Relaxed crystal structures

V3Te4 (C2/m), relaxed in r2SCAN:
{"group": "C2/m", "cell": {"a": 14.034, "b": 3.998, "c": 6.931, "beta": 118.02}, "sites": [["V", "2a", 0, 0, 0], ["V", "4i", 0.2571, 0, 0.2873], ["Te", "4i", 0.1134, 0, 0.4518], ["Te", "4i", 0.3647, 0, 0.0253]]}
